Relaxed crystal structures

AuSi (P63/mmc), relaxed in r2SCAN:
{"group": "P6_3/mmc", "cell": {"a": 3.889, "c": 5.476}, "sites": [["Au", "2a", 0, 0, 0], ["Si", "2c", "1/3", "2/3", 0.25]]}
